Relaxed point defects in Y2Mg3N4 (P63/mmc)

Each is one defect in a periodic cell, named by the atoms that it adds and removes. Nearby atoms may have rearranged, and its site needn't be the most stable one. Unless it was free, the lattice is the bulk crystal's, which may come from another functional.

Y in place of one N atom (Mg42N55Y29, charge +1, atomic moments summing to 0.7 μB), loosely relaxed in r2SCAN:
126
Lattice="1.7316 8.9975 0 8.6579 2.9992 0 3.4631 0 -23.3432" pbc="T T T"
N 5.231 3.041 -23.296
N 8.571 3.03 -23.289
N 6.931 5.953 -23.289
N 10.299 6.038 -23.28
N 12.122 8.863 -23.292
N 8.764 9.062 -23.287
Y 10.387 7.997 -21.898
Y 6.954 2.01 -21.85
Y 5.18 4.953 -21.829
Y 8.614 5.018 -21.82
Y 12.11 5.05 -21.834
Y 6.968 7.977 -21.836
Y 12.076 10.968 -21.845
N 5.172 0.994 -20.511
N 10.396 3.994 -20.491
N 5.19 7.014 -20.503
N 8.632 7.005 -20.468
N 10.399 10.013 -20.459
N 6.922 3.999 -20.425
N 12.12 6.981 -20.447
Mg 5.199 2.978 -19.499
Mg 8.664 3.003 -19.501
Mg 6.897 6.002 -19.499
Mg 10.38 6 -19.511
Mg 5.188 8.996 -19.528
Mg 8.658 9.003 -19.516
Mg 12.114 8.998 -19.513
N 5.192 2.991 -17.465
N 8.658 3.001 -17.465
Mg 3.461 3.995 -17.467
Mg 6.923 3.999 -17.467
N 6.916 6 -17.464
N 10.382 6 -17.473
Mg 8.648 6.999 -17.454
N 5.19 8.997 -17.477
N 8.655 8.998 -17.475
N 12.117 8.994 -17.473
Mg 10.388 9.999 -17.456
Mg 5.189 0.994 -17.432
Mg 10.388 4.001 -17.444
Mg 5.186 7.001 -17.433
Mg 5.193 3.003 -15.419
Mg 8.653 2.999 -15.419
Mg 3.456 5.992 -15.421
Mg 6.925 5.994 -15.418
Mg 10.387 6.001 -15.422
Mg 5.189 8.996 -15.419
Mg 8.659 8.996 -15.42
N 3.459 3.999 -14.486
N 6.923 3.999 -14.482
N 10.387 3.999 -14.49
N 5.19 6.997 -14.492
N 8.655 6.998 -14.488
N 6.923 9.996 -14.493
N 10.386 9.996 -14.488
Y 3.465 2 -13.089
Y 6.927 1.999 -13.086
Y 5.195 5.001 -13.086
Y 8.66 4.999 -13.084
Y 6.928 7.998 -13.083
Y 10.389 7.996 -13.086
Y 12.122 10.996 -13.085
N 5.196 3 -11.672
N 8.658 2.998 -11.666
N 3.462 6 -11.671
N 6.925 5.998 -11.668
N 10.389 5.995 -11.67
N 5.194 8.998 -11.67
N 8.66 8.996 -11.669
Y 1.74 1.003 -10.275
Y 3.464 3.998 -10.277
Y 6.919 4.003 -10.276
Y 5.191 7.004 -10.263
Y 8.657 6.991 -10.263
Y 6.934 9.999 -10.268
Y 10.39 9.988 -10.277
N 3.472 2.005 -8.863
N 6.923 1.992 -8.852
N 5.192 4.998 -8.854
N 10.397 7.992 -8.855
N 8.658 5.006 -8.843
N 3.476 7.996 -8.837
N 6.931 7.998 -8.84
Mg 8.655 2.997 -8.001
Mg 1.761 3.002 -7.93
Mg 5.185 3.012 -7.928
Mg 3.46 5.976 -7.931
Mg 6.902 6 -7.931
Mg 5.22 9.03 -7.932
Mg 8.673 8.977 -7.932
N 8.665 2.997 -6.008
Mg 8.656 5.011 -6.002
Mg 3.49 7.999 -6.017
Mg 8.655 10.979 -5.976
N 1.736 2.991 -5.865
N 5.209 3.008 -5.863
Mg 5.189 5.004 -5.876
N 3.458 6.007 -5.858
N 6.922 5.997 -5.858
Mg 6.933 7.993 -5.921
Mg 10.395 7.989 -5.879
N 5.209 9.005 -5.862
N 8.664 8.985 -5.866
Mg 3.478 2.008 -5.849
Mg 8.673 2.995 -4.074
Mg 1.703 2.988 -3.818
Mg 5.244 3 -3.813
Mg 3.454 6.03 -3.806
Mg 6.924 6.029 -3.802
Mg 5.252 8.989 -3.812
Mg 8.641 8.966 -3.812
N 3.559 2.025 -2.886
N 1.695 4.914 -2.852
N 8.668 4.94 -2.87
N 8.729 11.006 -2.907
N 5.134 5.062 -2.837
N 3.438 8.041 -2.827
N 6.931 7.997 -2.795
Y 8.656 3.019 -1.604
Y 2.162 1.213 -1.369
Y 3.453 3.997 -1.377
Y 8.592 6.853 -1.356
Y 5.107 7.121 -1.373
Y 7.1 10.022 -1.365
Y 6.521 4.232 -1.301
Y 1.704 6.543 -1.324

Y in place of one N atom (Mg42N55Y29, charge +5, atomic moments summing to 0.6 μB), loosely relaxed in r2SCAN:
126
Lattice="1.7316 8.9975 0 8.6579 2.9992 0 3.4631 0 -23.3432" pbc="T T T"
Y 6.929 2.001 -21.938
Y 5.202 5.003 -21.928
Y 8.659 4.993 -21.913
Y 12.135 5.003 -21.914
Y 6.929 8.002 -21.928
Y 10.389 8.007 -21.913
Y 12.125 11 -21.928
N 5.193 0.999 -20.57
N 6.924 3.997 -20.573
N 10.388 3.999 -20.569
N 5.192 6.998 -20.576
N 8.656 6.997 -20.57
N 12.12 6.999 -20.569
N 10.386 9.998 -20.569
Mg 5.2 2.999 -19.594
Mg 8.656 2.996 -19.597
Mg 6.923 6 -19.597
Mg 10.39 5.998 -19.592
Mg 5.193 8.993 -19.594
Mg 8.652 8.997 -19.596
Mg 12.127 8.999 -19.596
Mg 5.193 0.999 -17.571
N 8.655 2.996 -17.552
Mg 3.462 3.999 -17.573
Mg 6.923 3.997 -17.565
Mg 10.386 3.997 -17.572
N 6.925 5.997 -17.554
Mg 5.194 7.001 -17.56
Mg 8.659 6.996 -17.567
N 8.657 8.995 -17.552
N 12.121 8.998 -17.552
Mg 10.388 9.995 -17.579
N 5.192 2.997 -17.549
N 10.39 5.996 -17.548
N 5.193 8.998 -17.549
Mg 5.182 2.993 -15.513
Mg 8.658 2.996 -15.519
Mg 3.46 5.997 -15.519
Mg 6.927 5.997 -15.523
Mg 10.399 5.989 -15.512
Mg 5.193 9.012 -15.513
Mg 8.658 8.998 -15.519
N 3.454 4.001 -14.507
N 6.925 3.997 -14.511
N 10.388 3.991 -14.509
N 5.191 6.998 -14.512
N 8.655 6.998 -14.513
N 6.928 10.002 -14.511
N 10.387 9.996 -14.499
Y 6.923 2 -13.191
Y 5.199 4.999 -13.2
Y 8.666 5.006 -13.195
Y 6.924 8.003 -13.2
Y 10.393 7.997 -13.189
Y 12.126 11.003 -13.186
Y 3.467 2.002 -13.134
N 5.181 2.993 -11.658
N 8.675 3.005 -11.669
N 3.454 5.969 -11.668
N 6.922 5.997 -11.706
N 10.394 5.991 -11.662
N 5.19 9.005 -11.66
N 8.632 9.011 -11.664
Y 6.918 4.005 -10.406
Y 10.315 3.955 -10.383
Y 3.464 4.081 -10.376
Y 5.202 7.01 -10.411
Y 8.659 6.99 -10.409
Y 6.998 9.965 -10.379
Y 10.391 9.998 -10.32
N 6.944 2.014 -8.863
N 3.461 7.966 -8.864
N 10.367 8.01 -8.866
N 5.205 4.992 -8.819
N 8.646 4.999 -8.82
N 6.912 7.987 -8.823
Mg 6.926 6.004 -7.954
Mg 8.767 2.967 -7.891
Mg 3.389 5.923 -7.892
Mg 8.631 9.097 -7.89
Mg 5.975 3.405 -7.722
Mg 9.686 6.441 -7.748
Mg 5.151 8.15 -7.736
Y 3.496 2.005 -7.238
N 1.864 2.938 -5.899
N 5.085 2.925 -5.884
N 6.923 5.995 -5.88
N 5.19 9.143 -5.893
N 8.574 2.995 -5.83
N 3.498 6.078 -5.828
N 8.702 8.925 -5.829
Mg 5.159 5.039 -5.7
Mg 8.642 4.954 -5.713
Mg 6.975 8.003 -5.708
Mg 1.817 5.043 -5.633
Mg 3.383 8.052 -5.616
Mg 8.658 10.897 -5.613
Mg 3.457 2.001 -4.861
Mg 8.626 3.017 -3.719
Mg 1.545 3.096 -3.656
Mg 5.366 3.111 -3.655
Mg 3.485 6.02 -3.718
Mg 6.926 5.998 -3.734
Mg 5.209 8.796 -3.654
Mg 8.662 8.96 -3.718
N 3.462 1.997 -2.906
N 1.736 5.011 -2.925
N 5.208 5.02 -2.909
N 8.629 5.001 -2.907
N 3.448 7.998 -2.935
N 6.938 7.97 -2.906
N 8.666 10.982 -2.934
Y 1.734 1 -1.397
Y 3.462 4.005 -1.396
Y 1.734 7.001 -1.405
Y 6.933 10.001 -1.395
Y 6.952 4.018 -1.345
Y 5.2 6.971 -1.347
Y 8.633 7.014 -1.343
N 1.728 2.999 -0.074
N 5.192 2.997 -0.074
N 8.661 2.999 -0.071
N 3.458 5.992 -0.071
N 5.19 8.995 -0.075
N 8.65 9.003 -0.069
N 6.922 5.997 -0.047

Y in place of one Mg atom (Mg41N56Y29, charge +1), loosely relaxed in r2SCAN:
126
Lattice="1.7316 8.9975 0 8.6579 2.9992 0 3.4631 0 -23.3432" pbc="T T T"
Y 6.936 2.003 -21.951
Y 5.191 4.985 -21.952
Y 8.646 5.004 -21.954
Y 12.118 5.041 -22.026
Y 6.962 7.979 -22.026
Y 12.084 10.971 -22.026
Y 10.391 7.999 -21.933
N 5.226 1.018 -20.564
N 10.36 4.023 -20.563
N 5.195 6.961 -20.564
N 6.924 3.997 -20.525
N 8.646 7.005 -20.522
N 12.119 6.988 -20.524
N 10.398 10.003 -20.523
Mg 5.21 2.989 -19.566
Mg 8.655 3.017 -19.567
Mg 6.912 5.988 -19.567
Mg 10.369 5.991 -19.567
Mg 8.659 9.016 -19.566
Mg 12.135 8.984 -19.567
Y 5.193 8.995 -19.506
N 5.19 2.998 -17.493
N 8.657 2.995 -17.493
Mg 3.461 3.998 -17.51
Mg 6.924 3.998 -17.496
N 6.928 5.998 -17.492
N 10.39 5.998 -17.493
Mg 8.656 6.999 -17.512
N 8.656 8.995 -17.493
N 12.12 8.998 -17.493
Mg 10.389 9.996 -17.511
Mg 5.227 1.019 -17.27
Mg 10.353 4.018 -17.273
Mg 5.195 6.958 -17.27
N 5.193 8.996 -17.33
Mg 5.185 3.05 -15.416
Mg 8.616 2.965 -15.416
Mg 6.975 5.979 -15.416
Mg 10.394 6.045 -15.414
Mg 8.695 8.968 -15.414
Mg 12.076 8.978 -15.413
Mg 5.194 8.997 -15.318
N 3.457 4.008 -14.477
N 6.925 4 -14.487
N 10.373 4.005 -14.522
N 5.195 6.983 -14.521
N 8.666 6.998 -14.477
N 6.938 10.008 -14.521
N 10.383 9.989 -14.476
Y 3.463 2.012 -13.065
Y 6.917 2 -13.073
Y 5.2 5.008 -13.072
Y 8.665 4.991 -13.073
Y 6.937 7.99 -13.064
Y 12.111 10.994 -13.065
Y 10.39 7.997 -13.047
N 5.19 2.999 -11.675
N 8.662 2.997 -11.675
N 3.465 6.006 -11.671
N 6.93 6.003 -11.674
N 10.395 5.996 -11.669
N 5.197 8.999 -11.684
N 8.654 8.997 -11.671
Y 1.73 1 -10.251
Y 6.924 3.999 -10.255
Y 5.193 6.998 -10.251
Y 6.926 9.998 -10.25
Y 3.463 4.002 -10.245
Y 8.657 6.999 -10.245
Y 10.386 9.998 -10.244
N 3.466 2.001 -8.851
N 6.929 2.002 -8.853
N 5.199 5 -8.852
N 8.66 5 -8.854
N 3.466 8 -8.852
N 6.928 7.999 -8.85
N 10.393 7.999 -8.848
Mg 5.198 3.001 -7.904
Mg 8.66 3.003 -7.904
Mg 3.466 6.003 -7.904
Mg 6.928 5.999 -7.905
Mg 10.391 5.999 -7.904
Mg 5.196 9 -7.905
Mg 8.658 9.002 -7.905
Mg 3.466 2.001 -5.863
N 1.734 3.002 -5.851
N 5.197 3.002 -5.851
N 8.66 3.003 -5.851
Mg 5.197 5.001 -5.86
Mg 8.661 5.001 -5.858
N 3.465 6.001 -5.851
N 6.928 6.001 -5.852
Mg 3.466 8 -5.858
Mg 6.929 8 -5.865
Mg 10.392 8 -5.864
N 5.197 9 -5.852
N 8.66 9.001 -5.852
Mg 8.661 11 -5.857
Mg 1.733 3.003 -3.802
Mg 5.195 3.001 -3.802
Mg 8.66 3.002 -3.802
Mg 3.465 6.001 -3.802
Mg 6.93 5.999 -3.804
Mg 5.193 8.999 -3.804
Mg 8.66 9.003 -3.805
N 3.466 2.002 -2.84
N 1.735 5 -2.839
N 5.197 5.001 -2.843
N 8.66 5.001 -2.844
N 3.467 8 -2.845
N 6.929 8 -2.842
N 8.66 10.998 -2.843
Y 1.73 1.001 -1.453
Y 3.462 4 -1.45
Y 6.92 4.002 -1.456
Y 1.734 6.996 -1.456
Y 5.199 6.994 -1.458
Y 8.654 7.006 -1.458
Y 6.914 9.991 -1.459
N 1.732 3.004 -0.023
N 5.196 2.996 -0.02
N 8.657 3.001 -0.024
N 3.469 6 -0.02
N 6.93 6.003 -0.019
N 5.195 8.993 -0.021
N 8.656 9.003 -0.021

Mg in place of one N atom (Mg43N55Y28, charge +1, atomic moments summing to 1.2 μB), loosely relaxed in r2SCAN:
126
Lattice="1.7316 8.9975 0 8.6579 2.9992 0 3.4631 0 -23.3432" pbc="T T T"
N 8.709 9.011 -23.331
N 12.114 8.958 -23.337
Y 6.856 1.992 -21.963
Y 8.7 4.938 -21.965
Y 5.221 5.06 -21.959
Y 10.391 8.002 -21.95
Y 7.099 7.892 -21.751
Y 12.122 5.197 -21.741
Y 11.939 10.905 -21.745
N 5.185 1.001 -20.499
N 6.922 4.002 -20.525
N 10.388 3.998 -20.495
N 5.192 7.008 -20.508
N 8.675 6.977 -20.454
N 12.124 7.027 -20.456
N 10.358 9.993 -20.453
Mg 5.195 8.996 -19.557
Mg 5.26 3.045 -19.507
Mg 8.576 3.034 -19.505
Mg 6.928 5.916 -19.506
Mg 10.344 6.01 -19.503
Mg 8.682 9.025 -19.507
Mg 12.128 8.958 -19.506
Mg 5.188 1.001 -17.47
N 5.198 3 -17.471
N 8.652 3.003 -17.471
Mg 3.459 3.987 -17.451
Mg 10.388 3.995 -17.473
N 6.922 5.993 -17.471
N 10.377 5.997 -17.474
Mg 5.194 7.002 -17.461
N 5.193 8.997 -17.495
N 8.66 9.006 -17.476
N 12.125 8.989 -17.475
Mg 10.398 10.001 -17.452
Mg 8.645 7.007 -17.449
Mg 6.923 3.999 -17.342
Mg 5.176 2.983 -15.415
Mg 8.678 2.991 -15.416
Mg 3.466 5.993 -15.423
Mg 6.92 6.019 -15.415
Mg 10.382 5.993 -15.424
Mg 5.193 8.999 -15.432
Mg 8.656 9.005 -15.424
N 3.458 3.995 -14.495
N 6.924 3.999 -14.524
N 10.39 3.998 -14.493
N 5.192 7.001 -14.496
N 8.654 7.002 -14.499
N 6.921 9.996 -14.493
N 10.391 9.996 -14.497
Y 3.461 1.997 -13.084
Y 6.927 1.999 -13.089
Y 5.196 4.998 -13.087
Y 8.659 5 -13.089
Y 6.927 8.002 -13.084
Y 10.389 7.996 -13.089
Y 12.127 10.997 -13.086
N 5.195 2.999 -11.681
N 8.656 3 -11.684
N 3.466 5.998 -11.68
N 6.927 5.999 -11.678
N 10.387 5.998 -11.677
N 5.198 8.996 -11.671
N 8.656 8.998 -11.677
Y 1.726 1 -10.271
Y 3.464 4 -10.266
Y 6.925 3.994 -10.273
Y 5.194 6.996 -10.268
Y 8.659 6.999 -10.268
Y 6.926 9.998 -10.267
Y 10.392 9.998 -10.273
N 3.462 2 -8.86
N 6.932 2.001 -8.863
N 5.199 4.994 -8.857
N 8.661 4.996 -8.861
N 3.462 7.999 -8.864
N 10.395 8.001 -8.859
N 6.929 7.997 -8.832
Mg 5.197 2.991 -7.933
Mg 8.66 2.998 -7.925
Mg 3.471 6.003 -7.933
Mg 6.932 5.978 -7.942
Mg 10.387 6.003 -7.934
Mg 5.174 9.005 -7.941
Mg 8.677 9.014 -7.942
Mg 6.93 7.997 -6.016
Mg 3.455 1.995 -5.905
N 1.728 3.007 -5.883
N 5.193 2.99 -5.882
N 8.66 3 -5.862
Mg 5.207 4.99 -5.908
Mg 8.658 4.995 -5.896
N 3.475 5.999 -5.884
N 6.931 6.003 -5.887
Mg 3.464 8.001 -5.885
Mg 10.394 8.009 -5.908
N 5.201 8.993 -5.888
N 8.655 8.997 -5.888
Mg 8.665 10.995 -5.887
Mg 1.724 3.039 -3.854
Mg 5.17 2.971 -3.852
Mg 3.508 5.986 -3.856
Mg 6.924 6.081 -3.854
Mg 5.277 8.962 -3.854
Mg 8.594 8.952 -3.853
Mg 8.658 3.001 -3.799
N 3.495 2.003 -2.908
N 1.728 4.969 -2.904
N 5.177 5.019 -2.907
N 8.66 4.989 -2.852
N 3.464 7.999 -2.865
N 8.668 10.996 -2.861
N 6.931 7.995 -2.835
Y 1.914 1.091 -1.615
Y 6.753 4.105 -1.608
Y 1.731 6.798 -1.618
Y 3.462 3.994 -1.41
Y 8.632 6.937 -1.401
Y 5.153 7.058 -1.395
Y 6.997 10.004 -1.396
N 1.739 3.039 -0.023
N 5.144 2.986 -0.03
Mg 8.658 2.999 -0.009
N 3.487 5.982 -0.018
N 6.902 6.015 0.001

Mg in place of one N atom (Mg43N55Y28, charge +3), loosely relaxed in r2SCAN:
126
Lattice="1.7316 8.9975 0 8.6579 2.9992 0 3.4631 0 -23.3432" pbc="T T T"
N 5.201 2.993 -23.322
N 8.661 2.989 -23.315
N 6.933 5.992 -23.332
N 10.392 5.998 -23.32
N 5.191 8.989 -23.323
N 8.66 8.996 -23.317
N 12.118 8.993 -23.318
Y 6.947 1.991 -21.951
Y 5.196 4.995 -21.978
Y 8.647 4.991 -21.981
Y 6.939 7.973 -22.005
Y 10.376 8.01 -21.952
Y 12.098 10.968 -21.99
Y 12.12 5.004 -21.924
N 6.97 4.015 -20.518
N 5.195 6.938 -20.528
N 8.615 7.017 -20.518
N 10.385 9.999 -20.465
N 5.126 1.02 -20.418
N 10.457 4.025 -20.416
N 12.122 6.95 -20.422
Mg 5.189 8.813 -19.766
Mg 8.698 3.042 -19.551
Mg 5.351 3.078 -19.647
Mg 6.93 5.989 -19.598
Mg 10.238 6.088 -19.648
Mg 12.144 8.984 -19.582
Mg 8.58 8.986 -19.548
Mg 3.462 1.962 -18.435
Mg 10.385 9.991 -17.633
N 5.06 2.929 -17.545
N 8.522 2.955 -17.473
Mg 6.841 3.992 -17.472
N 10.513 5.916 -17.545
N 6.931 5.985 -17.508
Mg 8.696 6.917 -17.473
Mg 5.25 7.025 -17.466
N 8.748 8.892 -17.471
N 12.159 9.138 -17.488
Mg 3.453 4.203 -17.327
Mg 10.136 3.961 -17.088
Mg 7.189 9.981 -17.085
Mg 8.498 2.876 -15.398
Mg 5.148 3.044 -15.393
Mg 6.934 5.992 -15.429
Mg 10.432 6.031 -15.393
Mg 8.815 8.886 -15.391
Mg 12.114 9.119 -15.403
Mg 5.201 8.988 -15.306
N 10.354 3.975 -14.72
N 6.971 9.985 -14.722
N 3.461 4.042 -14.583
N 6.883 3.99 -14.53
N 5.21 7.025 -14.533
N 8.689 6.958 -14.523
N 10.388 9.979 -14.436
Y 6.911 1.978 -13.057
Y 5.196 5.004 -13.075
Y 8.647 4.983 -13.098
Y 6.945 7.972 -13.063
Y 3.46 2.011 -13.031
Y 10.408 7.99 -13.032
Y 12.102 10.994 -13.039
N 5.172 2.983 -11.725
N 8.653 2.996 -11.715
N 3.472 6.006 -11.699
N 6.938 5.998 -11.728
N 10.414 5.97 -11.725
N 5.206 9.018 -11.738
N 8.651 8.991 -11.704
Y 6.924 3.992 -10.251
Y 1.724 0.993 -10.243
Y 3.465 3.998 -10.231
Y 5.188 6.987 -10.241
Y 8.653 6.991 -10.243
Y 6.925 9.984 -10.239
Y 10.383 9.988 -10.229
N 3.465 1.996 -8.872
N 6.928 1.998 -8.878
N 5.2 4.996 -8.883
N 8.659 4.994 -8.884
N 3.468 7.994 -8.879
N 6.928 7.989 -8.88
N 10.391 7.991 -8.876
Mg 5.201 2.993 -7.889
Mg 8.657 2.998 -7.89
Mg 3.465 5.996 -7.889
Mg 6.927 5.993 -7.891
Mg 10.39 5.991 -7.89
Mg 5.194 8.995 -7.89
Mg 8.654 8.991 -7.89
Mg 3.466 1.996 -5.833
N 1.733 2.995 -5.841
N 5.198 2.996 -5.841
N 8.66 2.996 -5.842
Mg 5.198 4.994 -5.827
Mg 8.66 4.994 -5.831
N 3.465 5.994 -5.843
N 6.928 5.994 -5.842
Mg 3.465 7.993 -5.829
Mg 6.926 7.993 -5.827
Mg 10.391 7.992 -5.831
N 5.195 8.994 -5.841
N 8.659 8.992 -5.842
Mg 8.661 10.991 -5.826
Mg 1.731 2.993 -3.786
Mg 5.199 2.997 -3.787
Mg 8.661 2.999 -3.786
Mg 3.465 5.991 -3.789
Mg 6.932 5.991 -3.787
Mg 5.188 8.995 -3.787
Mg 8.659 8.987 -3.788
N 3.467 1.993 -2.816
N 1.734 4.993 -2.818
N 5.199 4.993 -2.82
N 8.66 4.993 -2.815
N 3.464 7.991 -2.819
N 6.928 7.993 -2.819
N 8.661 10.991 -2.819
Y 1.726 6.993 -1.453
Y 5.199 6.985 -1.451
Y 6.92 9.987 -1.453
Y 1.725 0.997 -1.43
Y 3.456 3.987 -1.445
Y 6.929 3.994 -1.434
Y 8.653 6.988 -1.431

Mg in place of one N atom (Mg43N55Y28, charge +5), relaxed in r2SCAN:
126
Lattice="1.7316 8.9975 0 8.6579 2.9992 0 3.4631 0 -23.3432" pbc="T T T"
N 5.202 2.979 -23.288
N 8.664 2.982 -23.293
N 6.937 5.987 -23.322
N 10.397 5.989 -23.287
N 5.186 8.987 -23.291
N 8.661 8.996 -23.3
N 12.121 8.989 -23.303
Y 6.981 2.001 -21.962
Y 5.198 4.983 -21.972
Y 8.622 5.004 -21.997
Y 6.936 7.953 -22.019
Y 12.1 10.933 -21.991
Y 12.118 5.016 -21.924
Y 10.364 8.01 -21.948
N 7.018 4.031 -20.541
N 5.19 6.906 -20.536
N 8.578 7.04 -20.542
N 10.382 9.993 -20.44
N 5.069 1.037 -20.256
N 12.126 6.899 -20.347
N 10.523 4.045 -20.243
Mg 5.192 8.751 -19.764
Mg 5.474 3.12 -19.618
Mg 6.931 5.998 -19.579
Mg 10.133 6.144 -19.625
Mg 12.152 8.958 -19.563
Mg 8.709 3.046 -19.547
Mg 8.557 8.977 -19.544
Mg 3.465 2.13 -18.791
Mg 10.37 9.988 -17.669
N 5.05 2.967 -17.562
N 10.531 5.945 -17.564
N 8.526 2.946 -17.479
N 6.978 5.971 -17.492
N 8.724 8.898 -17.477
N 12.135 9.14 -17.479
Mg 6.853 3.987 -17.384
Mg 8.711 6.936 -17.396
Mg 3.449 4.198 -17.294
Mg 5.258 6.849 -17.268
Mg 10.079 4.053 -17.161
Mg 5.497 1.077 -17.138
Mg 8.543 2.864 -15.403
Mg 5.137 3.053 -15.389
Mg 6.994 5.976 -15.395
Mg 10.447 6.031 -15.387
Mg 8.788 8.91 -15.394
Mg 12.052 9.11 -15.39
Mg 5.198 9.003 -15.235
N 10.363 3.976 -14.77
N 6.959 9.994 -14.777
N 5.217 7.017 -14.66
N 6.896 3.984 -14.561
N 3.458 4.052 -14.594
N 8.7 6.962 -14.548
N 10.375 9.981 -14.433
Y 6.923 1.986 -13.068
Y 5.191 4.998 -13.09
Y 8.65 4.984 -13.093
Y 6.96 7.963 -13.055
Y 3.459 2.03 -13.018
Y 10.398 7.992 -13.038
Y 12.086 10.976 -13.026
N 6.941 5.997 -11.756
N 5.209 9.008 -11.771
N 5.176 2.997 -11.747
N 8.656 2.994 -11.736
N 3.481 6.01 -11.717
N 10.409 5.967 -11.737
N 8.64 8.986 -11.721
Y 1.725 0.996 -10.242
Y 3.466 3.995 -10.231
Y 6.924 3.99 -10.248
Y 5.188 6.983 -10.244
Y 8.653 6.987 -10.238
Y 6.923 9.985 -10.247
Y 10.38 9.987 -10.225
N 3.464 1.993 -8.881
N 6.927 1.996 -8.891
N 5.2 4.992 -8.891
N 8.656 4.991 -8.891
N 3.467 7.992 -8.889
N 6.926 7.991 -8.889
N 10.39 7.99 -8.887
Mg 5.199 2.989 -7.898
Mg 8.654 2.996 -7.899
Mg 3.465 5.997 -7.898
Mg 6.924 5.993 -7.9
Mg 10.39 5.989 -7.898
Mg 5.194 8.992 -7.899
Mg 8.649 8.99 -7.897
Mg 3.463 1.994 -5.842
N 1.732 2.991 -5.844
N 5.198 2.992 -5.843
N 8.657 2.993 -5.844
Mg 5.193 4.991 -5.838
Mg 8.656 4.991 -5.84
N 3.463 5.991 -5.845
N 6.926 5.99 -5.845
Mg 3.46 7.991 -5.839
Mg 6.921 7.989 -5.837
Mg 10.388 7.989 -5.842
N 5.194 8.992 -5.843
N 8.657 8.987 -5.843
Mg 8.658 10.987 -5.83
Mg 1.726 2.986 -3.786
Mg 5.2 2.995 -3.786
Mg 8.659 2.997 -3.785
Mg 3.462 5.99 -3.789
Mg 6.933 5.982 -3.787
Mg 5.184 8.994 -3.788
Mg 8.658 8.982 -3.787
N 3.464 1.992 -2.806
N 1.732 4.984 -2.803
N 5.197 4.989 -2.807
N 8.66 4.988 -2.804
N 3.464 7.989 -2.807
N 6.928 7.985 -2.805
N 8.659 10.986 -2.808
Y 3.458 3.984 -1.459
Y 1.723 6.984 -1.461
Y 5.194 6.986 -1.464
Y 6.918 9.981 -1.462
Y 1.725 0.995 -1.423
Y 6.934 3.989 -1.427
Y 8.648 6.98 -1.43

Mg in place of one N atom (Mg43N55Y28, charge +2, atomic moments summing to 0.6 μB), loosely relaxed in r2SCAN:
126
Lattice="1.7316 8.9975 0 8.6579 2.9992 0 3.4631 0 -23.3432" pbc="T T T"
N 10.363 6.018 -23.337
N 8.616 9.012 -23.34
Y 8.704 4.936 -21.956
Y 5.226 5.075 -21.955
Y 6.843 1.995 -21.942
Y 10.397 7.998 -21.933
Y 12.12 5.218 -21.716
Y 7.101 7.872 -21.73
Y 11.934 10.891 -21.734
N 5.18 0.999 -20.537
N 6.918 4 -20.536
N 10.403 3.995 -20.528
N 5.197 7.002 -20.506
N 8.677 6.978 -20.461
N 12.115 7.048 -20.471
N 10.35 9.99 -20.474
Mg 8.576 3.034 -19.491
Mg 5.258 3.059 -19.485
Mg 6.928 5.908 -19.484
Mg 10.339 6.011 -19.482
Mg 5.194 8.993 -19.542
Mg 8.689 9.021 -19.485
Mg 12.13 8.962 -19.484
N 5.196 3.002 -17.465
N 8.653 3.003 -17.467
N 6.922 5.991 -17.462
N 10.375 5.997 -17.467
N 5.193 8.998 -17.491
N 8.658 9.007 -17.468
N 12.123 8.989 -17.466
Mg 5.187 1.003 -17.43
Mg 3.456 3.988 -17.407
Mg 10.389 3.995 -17.431
Mg 5.195 7.002 -17.433
Mg 8.643 7.007 -17.408
Mg 10.398 10.002 -17.406
Mg 6.924 3.998 -17.308
Mg 5.177 2.984 -15.404
Mg 8.678 2.993 -15.404
Mg 3.468 5.994 -15.411
Mg 6.918 6.018 -15.404
Mg 10.38 5.993 -15.411
Mg 5.193 8.996 -15.42
Mg 8.654 9.005 -15.411
N 3.458 3.995 -14.504
N 6.924 3.999 -14.531
N 10.39 3.998 -14.499
N 5.192 7 -14.499
N 8.653 7.002 -14.505
N 6.921 9.996 -14.5
N 10.391 9.997 -14.505
Y 3.46 1.997 -13.083
Y 6.927 2 -13.088
Y 5.194 4.997 -13.086
Y 8.658 5 -13.088
Y 6.927 8.002 -13.083
Y 10.391 7.997 -13.089
Y 12.127 10.996 -13.085
N 5.195 2.998 -11.68
N 8.656 3 -11.685
N 3.467 5.998 -11.679
N 6.926 5.998 -11.679
N 10.386 5.999 -11.679
N 5.197 8.996 -11.672
N 8.658 8.998 -11.678
Y 1.727 1.001 -10.273
Y 3.462 4 -10.268
Y 6.926 3.994 -10.275
Y 5.195 6.996 -10.27
Y 8.659 6.999 -10.271
Y 6.926 9.997 -10.27
Y 10.392 10 -10.275
N 3.462 2 -8.853
N 6.932 2 -8.857
N 5.2 4.994 -8.853
N 8.661 4.996 -8.859
N 3.463 7.999 -8.858
N 10.395 8.002 -8.852
N 6.929 7.997 -8.826
Mg 6.934 5.978 -7.953
Mg 5.175 9.003 -7.953
Mg 8.676 9.013 -7.953
Mg 5.198 2.992 -7.945
Mg 8.659 3 -7.937
Mg 3.473 6.004 -7.946
Mg 10.384 6.002 -7.946
Mg 6.929 7.998 -6.051
Mg 3.455 1.994 -5.95
Mg 10.397 8.008 -5.952
N 1.73 3.007 -5.892
N 5.194 2.989 -5.889
N 8.659 2.998 -5.866
Mg 5.21 4.99 -5.949
Mg 8.658 4.995 -5.923
N 3.477 6 -5.89
N 6.931 6.006 -5.895
Mg 3.463 8.002 -5.927
N 5.2 8.993 -5.891
N 8.657 8.995 -5.893
Mg 8.666 10.993 -5.928
Mg 1.723 3.035 -3.874
Mg 5.164 2.975 -3.872
Mg 3.513 5.986 -3.875
Mg 6.925 6.088 -3.874
Mg 8.594 8.937 -3.873
Mg 5.277 8.962 -3.868
Mg 8.659 3.003 -3.816
N 3.503 2.007 -2.886
N 1.737 4.949 -2.888
N 5.177 5.018 -2.898
N 8.656 4.994 -2.854
N 3.45 8.002 -2.832
N 6.934 7.996 -2.823
N 8.673 10.997 -2.822
Y 1.92 1.105 -1.626
Y 6.753 4.124 -1.629
Y 1.733 6.778 -1.642
Y 3.456 3.999 -1.427
Y 8.627 6.92 -1.404
Y 5.148 7.061 -1.402
Y 7.01 10.001 -1.417
Mg 0.003 0.001 -0.009
N 1.765 3.032 -0.018
N 5.236 2.985 -0.02
N 3.489 5.978 -0.023
N 8.625 8.965 0.001
